Relaxed point defects in SiGeZn2Li2Ag2O8 (P21)

Each is one defect in a periodic cell, named by the atoms that it adds and removes. Nearby atoms may have rearranged, and its site needn't be the most stable one. Unless it was free, the lattice is the bulk crystal's, which may come from another functional.

Zn in place of one Si atom (Ag16Ge8Li16O64Si7Zn17, charge -1, atomic moments summing to 0.9 μB), relaxed in r2SCAN:
128
Lattice="6.8159 0 10.4476 6.8824 0 -10.4431 6.8492 10.6944 0.0023" pbc="T T T"
O 12.492 8.899 -9.965
O 8.855 1.831 -8.334
Ge 10.362 6.415 -8.015
Li 12.103 9.016 -8.028
Ag 6.823 1.169 -7.683
O 10.323 4.666 -7.724
Li 8.558 3.641 -7.595
O 11.781 7.217 -7.323
O 13.782 9.473 -7.051
O 10.233 1.29 -5.864
O 8.121 3.546 -5.662
Li 8.597 7.089 -5.434
Zn 12.12 7.074 -5.37
Si 13.765 9.68 -5.42
O 13.713 5.932 -5.279
Ag 10.361 9.59 -5.342
O 6.866 0.601 -5.136
Si 6.805 4.301 -5.056
Ag 10.226 4.251 -5.103
Li 5.124 1.727 -5.021
Zn 8.498 1.712 -5.048
O 12.471 8.928 -4.76
O 15.067 8.946 -4.752
O 10.363 6.709 -4.583
O 13.629 4.044 -3.409
O 6.802 4.137 -3.414
O 11.624 1.766 -3.158
O 4.795 1.838 -3.115
O 8.806 1.83 -3.1
Ag 6.927 6.393 -2.767
Ge 10.336 6.39 -2.829
Li 12.093 8.948 -2.818
Zn 8.564 9.015 -2.796
Zn 15.376 8.973 -2.802
O 10.249 4.628 -2.665
O 10.309 9.939 -2.721
O 17.1 9.935 -2.703
Ag 6.784 1.019 -2.482
Ge 3.403 0.997 -2.415
Ge 10.217 0.996 -2.423
Zn 11.964 3.598 -2.425
Zn 5.167 3.652 -2.433
Li 8.494 3.652 -2.432
Ag 13.795 6.091 -2.32
O 11.767 7.136 -2.092
O 8.927 7.188 -2.111
O 15.763 7.159 -2.104
O 13.752 9.4 -1.805
O 10.169 1.194 -0.655
O 15.161 3.425 -0.662
O 3.419 1.177 -0.648
O 12.135 3.425 -0.551
O 5.475 3.611 -0.484
O 8.095 3.588 -0.482
Zn 5.234 7.067 -0.17
Li 8.561 7.055 -0.2
Si 6.913 9.643 -0.182
Si 13.743 9.702 -0.187
O 6.845 5.939 -0.076
Zn 12.025 7.143 -0.109
Li 15.466 7.178 -0.141
Ag 10.311 9.549 -0.12
Ag 17.232 9.578 -0.107
O 6.851 0.636 0.032
O 13.726 0.556 0.119
Zn 1.658 1.723 0.142
Ag 10.224 4.22 0.106
Ag 3.302 4.31 0.069
Li 5.116 1.74 0.187
Zn 8.481 1.746 0.153
Li 11.948 1.717 0.199
Si 6.792 4.319 0.182
Zn 13.68 4.293 0.152
O 13.737 6.28 0.184
O 8.209 8.894 0.485
O 12.433 9.011 0.5
O 15.071 9.026 0.489
O 10.293 6.649 0.662
O 17.207 6.663 0.667
O 6.779 4.069 1.808
O 4.789 1.836 2.114
O 8.787 1.839 2.111
O 11.609 1.841 2.123
O 13.658 4.088 2.129
Ag 13.806 6.198 2.414
Ge 10.296 6.401 2.425
Zn 8.536 9.017 2.428
Li 12.051 8.993 2.418
Zn 15.385 9.027 2.428
Ag 6.91 6.356 2.496
O 10.266 9.969 2.569
O 17.109 9.981 2.565
Ag 6.779 0.993 2.73
O 10.22 4.653 2.732
Ge 3.378 1.032 2.816
Ge 10.202 1.043 2.82
Li 8.459 3.643 2.816
Zn 5.134 3.66 2.791
Zn 11.931 3.676 2.814
O 8.892 7.21 3.138
O 11.743 7.184 3.081
O 15.748 7.214 3.107
O 13.736 9.387 3.413
O 10.174 1.295 4.581
O 5.469 3.589 4.733
O 8.066 3.558 4.754
O 12.296 3.56 4.792
O 13.677 5.912 5.03
Li 8.532 7.083 5.045
Zn 12.063 7.067 5.024
Si 13.728 9.648 5.038
Ag 10.329 9.582 5.11
O 6.821 0.574 5.276
Ag 10.163 4.256 5.331
Li 5.118 1.713 5.409
Zn 8.43 1.704 5.384
Si 6.77 4.315 5.415
O 12.435 8.897 5.702
O 15.039 8.932 5.707
O 10.318 6.709 5.851
O 8.795 1.757 7.31
Ge 10.308 6.404 7.605
Li 12.044 9.005 7.633
O 10.292 4.641 7.786
Li 8.518 3.581 7.959
Ag 6.757 1.159 8.119
O 11.717 7.195 8.331
O 13.74 9.419 8.637

Zn in place of one Ge atom (Ag16Ge7Li16O64Si8Zn17, charge -2), loosely relaxed in r2SCAN:
128
Lattice="6.8159 0 10.4476 6.8824 0 -10.4431 6.8492 10.6944 0.0023" pbc="T T T"
O 12.51 8.912 -9.985
O 8.812 1.769 -8.329
Zn 10.304 6.376 -8.04
Li 12.078 8.967 -8.046
O 10.264 4.422 -7.796
Ag 6.77 1.031 -7.699
Li 8.538 3.624 -7.658
O 11.841 7.293 -7.298
O 13.81 9.48 -7.024
O 10.23 1.282 -5.861
O 8.094 3.568 -5.683
Ag 10.365 9.453 -5.483
Ag 10.214 4.511 -5.389
Li 8.568 7.095 -5.393
Zn 12.096 7.089 -5.444
Si 13.775 9.686 -5.395
O 13.729 5.922 -5.215
O 6.889 0.61 -5.114
Li 5.134 1.717 -5.019
Zn 8.512 1.752 -5.05
Si 6.797 4.288 -5.003
O 15.087 8.946 -4.745
O 12.483 8.951 -4.721
O 10.365 6.702 -4.529
O 6.793 4.006 -3.383
O 13.658 4.008 -3.396
O 4.789 1.849 -3.114
O 8.824 1.83 -3.094
O 11.637 1.828 -3.101
Ge 10.343 6.399 -2.783
Ag 13.747 6.355 -2.759
Zn 8.58 9.006 -2.805
Li 12.069 8.993 -2.819
Zn 15.399 9.005 -2.799
Ag 6.949 6.338 -2.723
O 10.291 9.98 -2.672
O 17.129 9.965 -2.683
Ag 6.789 1.031 -2.478
O 10.29 4.643 -2.535
Ge 3.385 1.039 -2.414
Ge 10.234 1.021 -2.394
Li 8.51 3.637 -2.426
Zn 5.134 3.665 -2.39
Zn 11.99 3.656 -2.443
O 8.93 7.199 -2.079
O 11.752 7.205 -2.076
O 15.747 7.19 -2.142
O 13.751 9.416 -1.817
O 3.365 1.29 -0.65
O 10.21 1.248 -0.629
O 8.117 3.548 -0.49
O 14.925 3.544 -0.489
O 5.503 3.567 -0.47
O 12.315 3.561 -0.487
Li 15.447 7.05 -0.195
Li 8.567 7.076 -0.181
Si 6.917 9.655 -0.195
Si 13.744 9.667 -0.19
O 6.879 5.908 -0.11
O 13.667 5.903 -0.105
Zn 5.209 7.013 -0.124
Zn 12.091 7.072 -0.135
Ag 17.193 9.445 -0.128
Ag 10.35 9.605 -0.099
O 6.845 0.596 0.053
O 13.713 0.585 0.062
Ag 10.201 4.246 0.12
Zn 1.635 1.732 0.168
Li 5.117 1.744 0.202
Zn 8.475 1.708 0.164
Li 11.969 1.706 0.198
Ag 3.323 4.342 0.24
Si 6.817 4.292 0.18
Si 13.629 4.288 0.174
O 17.155 6.655 0.456
O 8.231 8.943 0.481
O 12.442 8.928 0.478
O 15.044 8.954 0.478
O 10.341 6.643 0.654
O 6.819 4.048 1.805
O 13.613 4.048 1.801
O 4.798 1.777 2.102
O 8.806 1.881 2.108
O 11.614 1.86 2.106
Ge 10.317 6.39 2.419
Zn 15.388 8.943 2.436
Zn 8.535 8.987 2.436
Li 12.078 8.991 2.431
Ag 13.858 6.317 2.51
Ag 6.792 6.397 2.458
O 17.095 10.007 2.509
O 10.262 9.953 2.577
Zn 5.121 3.675 2.746
O 10.273 4.631 2.675
Ge 3.373 1.026 2.818
Ag 6.808 1.064 2.764
Ge 10.204 1.051 2.809
Li 8.474 3.666 2.82
Zn 11.99 3.665 2.812
O 8.882 7.158 3.105
O 11.749 7.167 3.109
O 15.636 7.265 3.252
O 13.716 9.503 3.417
O 10.188 1.281 4.577
O 5.498 3.576 4.733
O 8.105 3.572 4.757
O 12.303 3.578 4.758
Li 8.536 7.066 5.034
Si 13.726 9.691 5.044
Zn 12.058 7.073 5.064
Ag 10.338 9.58 5.104
O 13.638 5.913 5.236
O 6.821 0.611 5.352
Zn 8.455 1.719 5.389
Li 5.091 1.771 5.42
Si 6.788 4.294 5.423
Ag 10.186 4.264 5.365
O 12.438 8.919 5.702
O 15.039 8.982 5.717
O 10.316 6.652 5.874
O 8.788 1.844 7.337
Li 12.061 8.982 7.641
Ge 10.309 6.406 7.651
O 10.25 4.642 7.884
Ag 6.76 1.034 7.984
Li 8.472 3.649 8.049
O 11.748 7.193 8.303
O 13.757 9.417 8.625

Zn in place of one Ge atom (Ag16Ge7Li16O64Si8Zn17, charge -1, atomic moments summing to 0.9 μB), loosely relaxed in r2SCAN:
128
Lattice="6.8159 0 10.4476 6.8824 0 -10.4431 6.8492 10.6944 0.0023" pbc="T T T"
O 12.499 8.917 -9.988
O 8.811 1.778 -8.329
O 10.278 4.435 -8.066
Zn 10.313 6.416 -8.019
Li 12.097 8.972 -8.021
Ag 6.77 1.029 -7.698
Li 8.493 3.609 -7.71
O 11.869 7.269 -7.318
O 13.81 9.477 -7.022
O 10.229 1.311 -5.864
O 8.122 3.593 -5.7
Ag 10.204 4.458 -5.455
Li 8.564 7.109 -5.407
Zn 12.108 7.109 -5.448
Ag 10.368 9.504 -5.424
Si 13.783 9.689 -5.393
O 13.736 5.94 -5.214
O 6.895 0.614 -5.113
Li 5.141 1.718 -5.021
Zn 8.511 1.751 -5.037
Si 6.81 4.299 -5.008
O 15.094 8.944 -4.745
O 12.485 8.957 -4.722
O 10.373 6.659 -4.576
O 6.808 4.006 -3.391
O 13.627 4.006 -3.411
O 8.824 1.812 -3.083
O 11.633 1.81 -3.091
O 4.785 1.866 -3.118
Ge 10.344 6.382 -2.82
Ag 13.756 6.359 -2.765
Zn 8.583 9.012 -2.804
Li 12.066 8.993 -2.813
Zn 15.391 9.008 -2.798
Ag 6.95 6.353 -2.743
O 17.131 9.94 -2.684
O 10.289 9.996 -2.66
O 10.28 4.629 -2.558
Ag 6.78 1.027 -2.472
Ge 10.233 0.993 -2.387
Ge 3.382 1.058 -2.411
Li 8.519 3.626 -2.424
Zn 11.973 3.642 -2.441
Zn 5.165 3.659 -2.386
O 8.94 7.196 -2.112
O 11.747 7.19 -2.101
O 15.745 7.199 -2.118
O 13.749 9.411 -1.812
O 10.21 1.186 -0.617
O 3.367 1.318 -0.648
O 8.13 3.534 -0.488
O 5.509 3.573 -0.454
O 12.318 3.551 -0.489
O 14.943 3.552 -0.46
Li 8.592 7.076 -0.201
Zn 12.076 7.069 -0.157
Li 15.377 7.061 -0.191
Si 6.916 9.659 -0.196
Si 13.739 9.663 -0.187
O 6.905 5.903 -0.117
O 13.662 5.9 -0.107
Zn 5.285 7.029 -0.135
Ag 17.178 9.386 -0.081
Ag 10.349 9.624 -0.093
O 6.844 0.59 0.061
O 13.711 0.584 0.068
Ag 10.208 4.254 0.111
Zn 1.628 1.72 0.168
Li 5.127 1.738 0.203
Zn 8.484 1.694 0.167
Li 11.963 1.694 0.202
Si 6.836 4.287 0.18
Si 13.624 4.285 0.176
Ag 3.327 4.505 0.156
O 17.182 6.675 0.433
O 8.223 8.937 0.485
O 12.442 8.915 0.48
O 15.044 8.947 0.486
O 10.342 6.636 0.662
O 6.836 4.058 1.806
O 13.603 4.051 1.803
O 4.794 1.784 2.106
O 11.612 1.849 2.11
O 8.802 1.871 2.11
Ge 10.318 6.385 2.427
Zn 8.536 8.984 2.44
Li 12.068 8.983 2.434
Ag 13.813 6.317 2.514
Ag 6.839 6.394 2.462
Zn 15.372 8.959 2.462
O 17.089 9.994 2.538
O 10.258 9.958 2.58
Zn 5.141 3.662 2.715
O 10.269 4.628 2.689
Ge 3.368 1.028 2.819
Ge 10.2 1.045 2.815
Ag 6.806 1.057 2.761
Li 8.481 3.66 2.819
Zn 11.98 3.654 2.811
O 8.894 7.163 3.125
O 11.74 7.167 3.131
O 15.619 7.246 3.225
O 13.704 9.495 3.423
O 10.182 1.298 4.582
O 5.458 3.64 4.697
O 8.078 3.572 4.758
O 12.321 3.577 4.757
Si 13.714 9.69 5.05
Li 8.552 7.059 5.05
Zn 12.043 7.069 5.083
Ag 10.338 9.601 5.114
O 13.642 5.923 5.231
O 6.805 0.613 5.349
Zn 8.44 1.717 5.388
Li 5.087 1.769 5.428
Ag 10.183 4.24 5.351
Si 6.771 4.315 5.415
O 12.427 8.913 5.709
O 15.036 8.987 5.713
O 10.329 6.546 5.925
O 8.787 1.861 7.334
Li 12.062 8.991 7.643
Ge 10.311 6.401 7.709
Ag 6.767 1.03 7.979
Li 8.438 3.641 8.058
O 10.259 4.663 8.123
O 11.756 7.206 8.323
O 13.758 9.415 8.627

Si in place of one O atom (Ag16Ge8Li16O63Si9Zn16, charge +2), loosely relaxed in r2SCAN:
128
Lattice="6.8159 0 10.4476 6.8824 0 -10.4431 6.8492 10.6944 0.0023" pbc="T T T"
O 12.471 8.83 -9.888
O 8.801 1.833 -8.321
Ge 9.707 5.938 -8.139
Li 12.076 8.985 -7.982
Ag 6.743 0.928 -7.757
Li 8.138 3.431 -7.594
O 11.877 7.298 -7.024
O 13.787 9.408 -6.982
Si 12.532 5.849 -6.869
Ag 10.354 4.577 -5.964
O 10.263 1.31 -5.873
O 8.237 3.662 -5.674
O 13.455 5.766 -5.482
Li 8.466 7.1 -5.379
Si 13.797 9.765 -5.376
O 6.981 0.695 -5.206
Zn 11.411 7.81 -5.206
Ag 10.129 10.007 -5.157
Li 5.24 1.758 -5.026
Zn 8.583 1.808 -5.02
Si 6.87 4.332 -5.039
O 15.046 8.956 -4.696
O 10.208 6.513 -4.595
O 12.424 9.248 -4.627
O 6.821 4.037 -3.425
O 13.672 4.126 -3.364
O 4.797 1.791 -3.114
O 8.858 1.802 -3.087
O 11.7 1.748 -3.047
Ge 10.281 6.286 -2.815
Zn 15.403 9.01 -2.751
Ag 6.838 6.313 -2.694
Ag 13.719 6.404 -2.731
Zn 8.516 8.958 -2.735
Li 12.053 9.076 -2.7
O 10.297 4.553 -2.565
O 17.135 9.932 -2.637
O 10.218 9.975 -2.636
Ag 6.827 1.025 -2.482
Zn 5.156 3.629 -2.478
Li 8.53 3.608 -2.496
Ge 3.365 1.048 -2.387
Ge 10.254 0.993 -2.368
Zn 11.993 3.59 -2.442
O 11.679 7.194 -2.197
O 8.875 7.11 -2.135
O 15.728 7.154 -2.138
O 13.757 9.411 -1.786
O 10.201 1.24 -0.605
O 3.325 1.298 -0.626
O 8.087 3.543 -0.629
O 5.446 3.529 -0.513
O 12.314 3.57 -0.5
O 14.934 3.572 -0.425
Li 8.686 7.136 -0.277
Zn 12.051 7.097 -0.227
Li 15.357 7.108 -0.236
Si 13.742 9.67 -0.164
O 13.648 5.938 -0.101
Zn 5.086 7.032 -0.119
Si 6.873 9.586 -0.135
Ag 10.33 9.634 -0.051
Ag 17.212 9.574 -0.063
O 6.728 5.853 -0.044
O 13.682 0.517 0.116
O 6.827 0.594 0.097
Ag 3.364 4.234 0.102
Si 6.795 4.197 0.115
Ag 10.161 4.248 0.082
Zn 1.57 1.699 0.164
Li 5.104 1.696 0.174
Zn 8.46 1.734 0.153
Li 11.964 1.719 0.162
Si 13.599 4.318 0.17
O 8.198 8.877 0.534
O 12.438 8.908 0.475
O 15.059 8.957 0.504
O 10.341 6.643 0.65
O 17.065 6.599 0.729
O 6.965 3.85 1.703
O 13.538 4.114 1.806
O 11.632 1.857 2.049
Ag 7.379 6.391 1.99
O 8.797 1.784 2.103
O 4.744 1.904 2.08
Ge 10.376 6.398 2.417
Li 12.082 8.982 2.425
Zn 15.435 9.046 2.433
Ag 13.857 6.304 2.482
Zn 8.563 9.073 2.483
O 10.285 10.007 2.547
Ag 6.758 0.932 2.687
O 10.245 4.65 2.682
O 17.158 9.983 2.694
Ge 3.359 1.068 2.813
Ge 10.248 1.06 2.791
Zn 5.44 3.508 2.841
Li 8.56 3.582 2.813
Zn 11.923 3.644 2.802
O 11.815 7.156 3.095
O 8.964 7.219 3.153
O 15.766 7.286 3.2
O 13.758 9.407 3.429
O 10.252 1.47 4.537
O 12.421 3.573 4.701
O 8.114 3.567 4.783
O 5.5 3.334 4.853
Li 8.672 7.201 5.046
Zn 12.062 7.075 5.064
Si 13.728 9.648 5.054
O 13.68 5.951 5.16
Ag 10.318 9.655 5.173
O 6.867 0.572 5.318
Zn 8.472 1.705 5.384
Ag 10.277 4.206 5.361
Li 5.105 1.576 5.494
Si 6.771 4.148 5.466
O 12.416 8.917 5.706
O 15.026 8.915 5.752
O 10.332 6.615 5.871
O 8.783 1.859 7.333
Ge 10.277 6.363 7.635
Li 12.022 8.956 7.661
O 10.248 4.608 7.914
Ag 6.83 0.937 8.001
Li 8.464 3.644 8.073
O 11.666 7.166 8.384
O 13.691 9.329 8.692

Si in place of one O atom (Ag16Ge8Li16O63Si9Zn16, charge +4), loosely relaxed in r2SCAN:
128
Lattice="6.8159 0 10.4476 6.8824 0 -10.4431 6.8492 10.6944 0.0023" pbc="T T T"
O 12.472 8.877 -9.914
O 9.825 4.597 -8.098
Ge 10.188 6.414 -8.067
O 8.824 2.194 -8.022
Li 12.02 8.887 -7.976
Ag 6.791 0.802 -7.771
Si 8.512 3.759 -7.503
O 11.679 6.943 -7.323
O 13.697 9.299 -6.997
O 10.239 1.398 -5.708
O 12.141 3.717 -5.555
Zn 11.981 6.999 -5.363
Li 8.567 7.185 -5.37
Si 13.693 9.563 -5.375
O 6.843 0.512 -5.16
Ag 9.493 4.199 -5.226
O 13.648 5.959 -5.21
Ag 10.342 9.683 -5.241
Li 5.217 1.721 -5.001
Si 6.897 4.431 -5.034
Zn 8.541 1.281 -4.813
O 12.385 8.847 -4.711
O 15.03 8.913 -4.687
O 10.254 6.441 -4.606
O 6.965 4.044 -3.456
O 13.606 4.048 -3.32
O 4.85 1.831 -3.074
O 8.839 1.786 -2.998
O 11.689 1.808 -2.916
Ge 10.3 6.285 -2.825
Ag 6.911 6.376 -2.696
Ag 13.772 6.424 -2.744
Li 12.044 8.939 -2.75
Zn 8.573 8.984 -2.747
Zn 15.395 8.981 -2.73
O 10.264 4.522 -2.582
O 17.112 9.954 -2.592
Zn 5.277 3.645 -2.458
O 10.278 10.006 -2.541
Ag 6.796 0.981 -2.37
Ge 3.425 1.073 -2.363
Ge 10.262 1.002 -2.262
Li 8.529 3.586 -2.334
Zn 12.006 3.646 -2.264
O 8.926 7.146 -2.112
O 11.721 7.085 -2.119
O 15.792 7.125 -2.125
O 13.751 9.388 -1.75
O 3.296 1.415 -0.585
O 10.208 1.289 -0.512
O 5.418 3.573 -0.463
Zn 1.364 1.648 -0.368
O 8.052 3.527 -0.45
O 12.464 3.581 -0.262
O 15.107 3.602 -0.348
Li 8.573 7.024 -0.182
Zn 12.048 7.048 -0.172
Zn 5.241 7.084 -0.184
Li 15.379 7.173 -0.216
O 6.804 5.902 -0.068
Si 6.886 9.613 -0.131
Ag 10.313 9.556 -0.081
Si 13.724 9.637 -0.123
Ag 17.18 9.586 -0.002
Ag 10.179 4.219 0.12
O 13.749 5.944 0.094
O 13.667 0.54 0.221
O 6.834 0.563 0.167
Li 5.246 1.64 0.156
Si 6.755 4.287 0.197
Zn 8.458 1.713 0.255
Li 11.95 1.712 0.285
Si 13.79 4.337 0.289
O 8.211 8.898 0.507
O 12.403 8.895 0.507
O 15.031 8.935 0.559
O 10.344 6.538 0.666
O 17.131 6.788 0.659
Li 3.355 2.841 0.854
O 6.775 4.037 1.824
O 13.941 4.072 2.014
O 4.613 1.974 2.092
O 8.792 1.863 2.196
O 11.657 1.865 2.172
Ge 10.305 6.405 2.442
Ag 13.649 6.694 2.39
Li 11.986 9.088 2.435
Ag 6.89 6.359 2.494
Zn 8.474 8.975 2.452
Zn 15.382 9.103 2.496
O 10.103 10.119 2.606
O 17.117 10.016 2.669
Ag 6.737 1.043 2.764
O 10.323 4.661 2.816
Ge 10.227 1.086 2.887
Zn 11.964 3.644 2.852
Li 8.482 3.673 2.856
Ge 3.344 1.122 2.995
Zn 5.448 3.491 3.031
O 8.867 7.175 3.114
O 11.668 7.306 3.12
O 15.68 7.241 3.166
O 13.712 9.495 3.443
O 10.218 1.429 4.641
O 12.653 3.486 4.662
O 7.907 3.576 4.756
Li 8.489 7.043 5.024
Zn 12.06 7.167 5.042
O 13.674 6.021 5.144
Si 13.711 9.736 5.074
Ag 10.266 9.507 5.196
O 6.805 0.671 5.32
Ag 10.171 4.236 5.265
Zn 8.448 1.789 5.417
Si 6.669 4.35 5.508
Li 5.09 1.817 5.615
O 12.407 8.994 5.729
O 10.315 6.676 5.777
O 15.025 9.024 5.752
O 8.804 1.871 7.402
Ge 10.326 6.42 7.523
O 10.353 4.622 7.684
Li 12.033 9.01 7.678
Ag 6.824 0.915 7.844
Li 8.48 3.706 7.937
O 11.718 7.186 8.304
O 13.729 9.44 8.684
Ag 10.214 4.887 9.995

Si in place of one O atom (Ag16Ge8Li16O63Si9Zn16, charge -2), loosely relaxed in r2SCAN:
128
Lattice="6.8159 0 10.4476 6.8824 0 -10.4431 6.8492 10.6944 0.0023" pbc="T T T"
O 12.61 8.963 -9.95
O 8.774 1.555 -8.264
Si 9.955 4.501 -8.211
Ge 10.397 6.727 -8.057
Li 12.126 9.102 -8.088
Ag 6.641 0.825 -7.817
Li 8.03 3.186 -7.527
O 11.863 7.45 -7.291
O 13.853 9.419 -6.994
O 10.232 1.186 -5.803
Ag 10.163 4.555 -5.723
O 8.024 3.419 -5.615
Ag 10.376 9.497 -5.486
Li 8.616 7.139 -5.388
Zn 12.11 7.061 -5.406
Si 13.78 9.634 -5.366
O 13.71 5.89 -5.296
O 6.874 0.553 -5.09
Zn 8.519 1.646 -4.995
Li 5.147 1.703 -5.042
Si 6.791 4.271 -4.998
O 12.47 8.903 -4.72
O 15.073 8.885 -4.692
O 10.372 6.636 -4.571
O 6.777 4.083 -3.371
O 13.653 4.06 -3.398
O 4.769 1.868 -3.159
O 8.8 1.812 -3.052
O 11.629 1.814 -3.102
Ge 10.337 6.358 -2.818
Zn 8.61 9.013 -2.8
Li 12.05 8.973 -2.815
Ag 13.782 6.329 -2.701
Ag 6.926 6.378 -2.726
Zn 15.396 9.014 -2.748
O 10.308 9.998 -2.691
O 17.128 9.964 -2.688
O 10.253 4.608 -2.6
Ag 6.746 1.054 -2.453
Zn 11.964 3.658 -2.493
Ge 10.23 1.018 -2.385
Ge 3.381 1.055 -2.424
Zn 5.156 3.643 -2.401
Li 8.507 3.644 -2.447
O 8.936 7.185 -2.115
O 11.75 7.158 -2.104
O 15.77 7.192 -2.089
O 13.72 9.418 -1.828
O 3.38 1.326 -0.665
O 10.202 1.245 -0.618
O 14.808 3.497 -0.577
O 5.579 3.513 -0.516
O 8.153 3.581 -0.509
O 12.226 3.601 -0.541
Li 8.587 7.091 -0.192
Si 6.988 9.699 -0.197
Si 13.685 9.689 -0.205
Ag 3.354 4.55 -0.106
O 6.85 5.918 -0.084
Zn 5.25 7.093 -0.1
Zn 12.07 7.059 -0.142
Li 15.426 7.14 -0.129
Ag 17.227 9.617 -0.102
Ag 10.365 9.694 -0.078
O 6.811 0.618 0.037
O 13.773 0.628 0.045
O 13.639 5.893 -0.039
Zn 8.447 1.737 0.146
Ag 10.183 4.296 0.105
Si 13.565 4.262 0.145
Zn 1.697 1.828 0.234
Li 5.097 1.773 0.243
Li 11.963 1.761 0.181
Si 6.834 4.287 0.175
O 12.393 8.932 0.454
O 8.301 8.974 0.47
O 14.971 8.987 0.482
O 10.321 6.662 0.667
O 17.208 7.369 0.687
O 13.488 3.896 1.746
O 6.874 4.016 1.793
O 8.792 1.89 2.095
O 11.603 1.876 2.1
O 4.822 1.66 2.16
Ge 10.337 6.384 2.428
Li 12.091 8.9 2.425
Zn 8.571 8.955 2.43
Zn 15.313 9.151 2.384
Ag 6.814 6.31 2.5
O 17.104 10.054 2.497
Ag 14.319 5.955 2.647
O 10.205 4.63 2.683
O 10.315 9.848 2.656
Ag 6.855 1.028 2.776
Ge 10.195 1.086 2.811
Zn 5.157 3.615 2.766
Li 8.477 3.667 2.829
Zn 11.898 3.692 2.813
Ge 3.395 0.922 2.878
O 11.845 7.046 3.07
O 8.909 7.149 3.138
O 15.878 7.576 3.279
O 13.67 9.449 3.449
O 10.18 1.306 4.578
O 5.556 3.462 4.753
O 8.142 3.565 4.786
O 12.272 3.607 4.764
Li 8.547 7.035 5.042
Zn 12.108 7.034 5.016
Ag 10.341 9.484 5.137
Si 13.718 9.653 5.076
O 13.723 5.888 5.159
O 6.81 0.571 5.372
Li 5.086 1.714 5.435
Zn 8.43 1.689 5.387
Ag 10.184 4.249 5.387
Si 6.797 4.266 5.412
O 12.455 8.854 5.747
O 15.052 8.965 5.725
O 10.36 6.624 5.888
O 8.781 1.846 7.324
Ge 10.325 6.431 7.66
Li 12.079 9.002 7.675
Ag 6.757 1.081 8.031
Li 8.416 3.624 8.024
O 10.26 4.672 7.982
O 11.74 7.218 8.362
O 13.796 9.432 8.628

Si in place of one O atom (Ag16Ge8Li16O63Si9Zn16, charge +3, atomic moments summing to 0.8 μB), loosely relaxed in r2SCAN:
128
Lattice="6.8159 0 10.4476 6.8824 0 -10.4431 6.8492 10.6944 0.0023" pbc="T T T"
O 12.469 8.843 -9.883
O 8.801 1.811 -8.332
Li 12.054 9.045 -7.998
Ge 10.022 6.208 -7.932
Ag 6.754 0.873 -7.774
Li 8.102 3.376 -7.584
O 11.704 7.247 -7.112
Si 12.627 5.906 -6.991
O 13.755 9.315 -6.979
Ag 10.332 4.518 -6.123
O 10.26 1.337 -5.884
O 8.249 3.656 -5.673
O 13.396 5.793 -5.544
Si 13.791 9.725 -5.383
O 6.973 0.66 -5.254
Li 8.459 7.117 -5.31
Zn 11.401 7.765 -5.179
Ag 10.147 10.002 -5.177
Li 5.235 1.759 -5.04
Zn 8.568 1.788 -5.016
Si 6.882 4.331 -5.024
O 15.057 8.952 -4.696
O 10.212 6.452 -4.613
O 12.424 9.192 -4.637
O 6.831 4.021 -3.414
O 13.626 4.17 -3.386
O 4.79 1.793 -3.127
O 8.846 1.781 -3.085
O 11.694 1.755 -3.053
Ge 10.278 6.261 -2.825
Ag 13.739 6.423 -2.683
Zn 8.515 8.972 -2.743
Zn 15.411 8.999 -2.746
Li 12.041 9.062 -2.698
O 10.217 9.978 -2.661
Ag 6.846 6.272 -2.639
O 17.14 9.926 -2.626
Ag 6.806 1.005 -2.504
Zn 5.16 3.619 -2.471
Li 8.521 3.59 -2.468
O 10.276 4.538 -2.531
Ge 10.255 0.989 -2.368
Ge 3.353 1.051 -2.411
Zn 11.98 3.589 -2.421
O 8.877 7.115 -2.17
O 11.673 7.175 -2.205
O 15.752 7.148 -2.11
O 13.759 9.401 -1.795
O 10.206 1.245 -0.608
O 3.312 1.293 -0.649
O 8.063 3.56 -0.579
O 5.422 3.531 -0.493
O 12.319 3.574 -0.486
O 14.936 3.585 -0.423
Li 8.793 7.214 -0.323
Zn 12.055 7.095 -0.226
Li 15.355 7.083 -0.185
Si 13.74 9.663 -0.175
O 13.652 5.948 -0.092
Zn 5.067 7.069 -0.14
Si 6.878 9.592 -0.133
Ag 17.199 9.577 -0.073
O 6.685 5.863 0
Ag 10.339 9.678 -0.034
O 13.688 0.519 0.124
O 6.837 0.589 0.083
Li 5.091 1.68 0.142
Zn 8.462 1.731 0.127
Si 6.758 4.204 0.145
Ag 3.34 4.272 0.078
Ag 10.16 4.254 0.09
Zn 1.571 1.711 0.151
Li 11.968 1.724 0.169
Si 13.602 4.331 0.176
O 8.199 8.872 0.543
O 12.431 8.912 0.466
O 15.056 8.952 0.504
O 10.347 6.647 0.666
O 17.097 6.577 0.799
O 6.913 3.889 1.75
O 13.548 4.126 1.814
Ag 7.442 6.508 1.895
O 4.75 1.806 2.048
O 8.8 1.822 2.082
O 11.649 1.851 2.064
Ge 10.405 6.385 2.429
Li 12.082 8.95 2.422
Zn 15.381 9.113 2.429
Zn 8.557 9.081 2.499
Ag 6.812 0.881 2.644
Ag 13.962 6.213 2.57
O 10.273 9.974 2.579
O 10.252 4.64 2.689
O 17.125 10.005 2.685
Ge 3.348 1.038 2.811
Ge 10.239 1.086 2.789
Li 8.567 3.608 2.809
Zn 11.932 3.64 2.809
Zn 5.491 3.327 2.872
O 11.847 7.126 3.102
O 8.969 7.202 3.153
O 15.746 7.373 3.256
O 13.72 9.401 3.437
O 10.227 1.487 4.536
O 12.437 3.575 4.706
O 5.451 3.377 4.829
O 8.068 3.593 4.76
Li 8.729 7.231 5.048
Zn 12.081 7.077 5.071
Si 13.71 9.663 5.06
O 13.698 5.951 5.189
Ag 10.328 9.678 5.195
O 6.842 0.592 5.296
Zn 8.449 1.725 5.374
Ag 10.269 4.193 5.356
Li 5.09 1.586 5.499
Si 6.736 4.181 5.451
O 12.411 8.922 5.724
O 15.02 8.949 5.751
O 10.347 6.607 5.87
O 8.767 1.867 7.32
Ge 10.282 6.348 7.629
Li 12.026 8.949 7.667
O 10.248 4.594 7.902
Ag 6.823 0.927 7.99
Li 8.448 3.652 8.059
O 11.673 7.149 8.38
O 13.693 9.327 8.697
